Relaxed crystal structures

TiRhAu2 (Pmmn), relaxed in r2SCAN:
{"group": "Pmmn", "origin": 2, "cell": {"a": 4.611, "b": 5.427, "c": 5.06}, "sites": [["Ti", "2a", 0.25, 0.25, 0.1309], ["Rh", "2b", 0.25, 0.75, 0.1406], ["Au", "4e", 0.25, -0.0006, 0.6544]]}

TiPtAu2 (Pmmn), relaxed in r2SCAN:
{"group": "Pmmn", "origin": 2, "cell": {"a": 4.732, "b": 5.457, "c": 5.036}, "sites": [["Ti", "2a", 0.25, 0.25, 0.1335], ["Pt", "2b", 0.25, 0.75, 0.1338], ["Au", "4e", 0.25, -0.0006, 0.649]]}

TaPdAu2 (Pmmn), relaxed in r2SCAN:
{"group": "Pmmn", "origin": 2, "cell": {"a": 4.665, "b": 5.842, "c": 4.853}, "sites": [["Ta", "2a", 0.25, 0.25, 0.1543], ["Pd", "2b", 0.25, 0.75, 0.1472], ["Au", "4e", 0.25, 0.0001, 0.6642]]}

NbPdAu2 (Pmmn), relaxed in r2SCAN:
{"group": "Pmmn", "origin": 2, "cell": {"a": 4.677, "b": 5.861, "c": 4.869}, "sites": [["Nb", "2a", 0.25, 0.25, 0.1546], ["Pd", "2b", 0.25, 0.75, 0.1489], ["Au", "4e", 0.25, -0.0001, 0.6642]]}

HfPdAu2 (I4/mmm), relaxed in r2SCAN:
{"group": "I4/mmm", "cell": {"a": 4.102, "c": 8.18}, "sites": [["Hf", "2a", 0, 0, 0], ["Pd", "2b", 0, 0, 0.5], ["Au", "4d", 0, 0.5, 0.25]]}

HfPdAu2 (Pmn21), relaxed in r2SCAN:
{"group": "Pmn2_1", "cell": {"a": 4.844, "b": 4.995, "c": 5.662}, "sites": [["Hf", "2a", 0, 0.1542, 0.25], ["Au", "2a", 0, 0.1533, 0.7517], ["Pd", "2a", 0, 0.6597, -0.0008], ["Au", "2a", 0, 0.655, 0.5033]]}
